Relaxed surfaces of NdCrB2O6 (R-3)

Miller indices refer to the conventional cell with roughly a = 4.8 Å, c = 15.9 Å. A slab's termination, or an adsorbate's site, needn't be the most stable one. Unless it was free, the lattice is the bulk crystal's, which may come from another functional.

A (10-14) slab (16 B, 8 Cr, 8 Nd and 48 O atoms), relaxed in r2SCAN:
80
Lattice="4.8363 0 0 0 15.4173 0 0 0 26.1539" pbc="T T F"
O 2.714 0.827 8.105
O 1.333 5.057 8.121
O 2.714 8.535 8.105
O 1.333 12.766 8.121
B 2.288 2.005 8.616
O 0.907 2.261 8.619
B 2.288 9.714 8.616
O 0.907 9.97 8.619
O 3.644 5.569 8.694
Nd 0.051 7.67 8.733
O 3.645 13.278 8.694
Nd 0.051 15.379 8.733
Cr 4.774 3.957 8.87
B 2.281 5.65 8.902
Cr 4.774 11.666 8.87
B 2.281 13.359 8.902
O 3.121 2.891 9.303
O 3.121 10.6 9.303
O 1.796 6.496 9.885
O 1.796 14.205 9.885
O 0.443 4.094 10.731
O 0.443 11.803 10.731
O 4.037 0.2 10.925
O 4.037 7.908 10.925
O 1.387 0.914 11.566
Nd 2.526 3.061 11.613
B 0.013 5.129 11.558
O 1.387 8.623 11.566
Nd 2.526 10.769 11.614
B 0.013 12.837 11.558
B 0.024 0.952 11.74
O 3.497 5.256 11.748
Cr 2.429 6.917 11.654
B 0.024 8.661 11.74
O 3.497 12.964 11.749
Cr 2.429 14.625 11.654
O 0.884 5.845 12.332
O 0.884 13.553 12.332
O 4.295 1.849 12.608
O 4.295 9.558 12.608
O 2.96 7.254 13.546
O 2.96 14.962 13.546
O 1.534 3.258 13.822
O 1.534 10.967 13.822
B 2.394 0.442 14.414
O 3.757 3.847 14.405
B 2.394 8.151 14.414
O 3.757 11.556 14.405
Cr 4.826 2.186 14.5
Nd 4.728 6.042 14.54
Cr 4.826 9.895 14.5
Nd 4.728 13.751 14.54
O 1.031 0.48 14.588
B 2.406 3.974 14.596
O 1.031 8.189 14.588
B 2.406 11.683 14.596
O 3.217 1.195 15.229
O 3.217 8.903 15.229
O 1.975 5.009 15.422
O 1.975 12.717 15.422
O 0.622 2.607 16.269
O 0.623 10.315 16.269
O 4.133 6.212 16.85
O 4.133 13.92 16.851
B 0.138 3.452 17.252
Cr 2.48 5.146 17.284
B 0.138 11.161 17.252
Cr 2.48 12.854 17.284
Nd 2.367 1.433 17.421
Nd 2.367 9.141 17.421
O 3.61 3.534 17.46
O 1.512 6.841 17.535
B 0.13 7.098 17.538
O 3.61 11.242 17.46
O 1.511 14.55 17.535
B 0.13 14.806 17.538
O 4.54 0.568 18.049
O 1.085 4.046 18.033
O 4.54 8.276 18.049
O 1.085 11.754 18.033

A (01-12) slab (12 B, 6 Cr, 6 Nd and 36 O atoms), relaxed in r2SCAN:
60
Lattice="4.8363 0 0 0 12.0055 0 0 0 26.4473" pbc="T T F"
O 1.261 1.132 8.097
O 1.261 7.135 8.097
B 2.582 1.122 8.331
B 2.582 7.124 8.331
O 3.428 2.239 8.456
O 3.428 8.241 8.456
O 3.301 5.979 8.67
O 3.301 11.981 8.67
Cr 4.759 1.04 9.473
Cr 4.759 7.042 9.474
Nd 2.533 4 9.633
Nd 2.533 10.003 9.633
O 0.563 5.251 10.267
O 0.563 11.254 10.267
O 1.32 2.089 10.58
O 1.32 8.092 10.58
O 3.617 1.619 11.112
O 3.617 7.622 11.112
B 2.277 1.46 11.348
B 2.277 7.462 11.348
B 0.05 4.777 11.459
B 0.05 10.78 11.458
O 3.516 4.685 11.605
O 3.516 10.687 11.604
O 0.858 4.231 12.415
O 0.858 10.234 12.415
O 1.855 0.825 12.492
O 1.855 6.827 12.492
Nd 0 2.106 13.224
Cr 2.418 5.108 13.224
Nd 0 8.109 13.224
Cr 2.418 11.11 13.224
O 2.981 3.388 13.956
O 3.978 5.984 14.032
O 2.981 9.39 13.956
O 3.978 11.987 14.033
O 1.32 5.53 14.843
O 1.32 11.533 14.843
B 4.786 5.438 14.989
B 4.786 11.441 14.989
B 2.56 2.753 15.099
B 2.559 8.756 15.099
O 1.22 2.594 15.335
O 1.219 8.596 15.335
O 3.516 2.123 15.867
O 3.516 8.126 15.867
O 4.273 4.964 16.18
O 4.274 10.966 16.18
Nd 2.303 0.213 16.814
Nd 2.303 6.215 16.814
Cr 0.078 3.173 16.974
Cr 0.078 9.175 16.974
O 1.535 4.236 17.777
O 1.535 10.239 17.777
O 1.408 1.974 17.991
O 1.408 7.977 17.991
B 2.255 3.091 18.116
B 2.255 9.093 18.116
O 3.575 3.08 18.35
O 3.575 9.083 18.35

A (10-11) slab (12 B, 6 Cr, 6 Nd and 36 O atoms), relaxed in r2SCAN:
60
Lattice="4.8363 0 0 0 10.9882 0 0 0 28.1869" pbc="T T F"
O 2.452 0.997 7.936
Nd 4.688 0.38 8.415
O 0.839 9.302 8.38
O 3.518 8.268 8.826
B 2.227 1.932 8.905
O 0.916 2.373 9.019
B 0.005 8.388 9.032
O 3.186 2.239 9.851
Cr 2.188 9.027 9.964
O 0.71 7.775 10.058
Cr 4.678 3.523 10.162
O 1.123 4.917 10.285
O 3.546 10.548 10.31
O 1.023 10.59 10.728
O 3.472 4.877 10.788
B 2.161 4.959 11.154
B 4.582 10.55 11.209
O 0.486 2.659 11.737
O 2.948 8.273 11.671
Nd 4.71 6.595 11.897
Nd 2.292 1.115 12.113
O 1.878 5.331 12.463
O 4.308 10.856 12.509
B 2.378 8.495 12.906
B 4.791 2.967 12.99
O 1.012 8.496 13.034
O 3.428 2.984 13.088
O 0.809 3.093 14.046
O 3.208 8.616 14.012
Cr 2.418 4.344 14.093
O 4.027 5.594 14.141
Cr 0 9.838 14.093
O 1.629 0.071 14.175
O 1.408 5.704 15.099
O 3.824 0.191 15.153
B 0.045 5.72 15.197
B 2.458 0.192 15.281
O 2.959 3.357 15.724
O 0.529 8.82 15.678
Nd 2.544 7.572 16.074
Nd 0.126 2.092 16.29
O 4.35 6.028 16.449
O 1.888 0.414 16.516
B 2.675 3.728 17.033
B 0.254 9.126 16.978
O 1.364 3.811 17.399
O 3.813 9.086 17.459
O 3.713 3.77 17.902
O 1.291 9.128 17.877
Cr 0.158 5.164 18.025
O 4.126 0.912 18.129
Cr 2.649 10.649 18.223
O 1.651 6.448 18.335
B 4.831 0.299 19.155
O 3.92 6.314 19.168
B 2.61 6.755 19.282
O 1.318 0.419 19.361
Nd 0.149 8.307 19.772
O 3.997 10.373 19.807
O 2.384 7.69 20.251
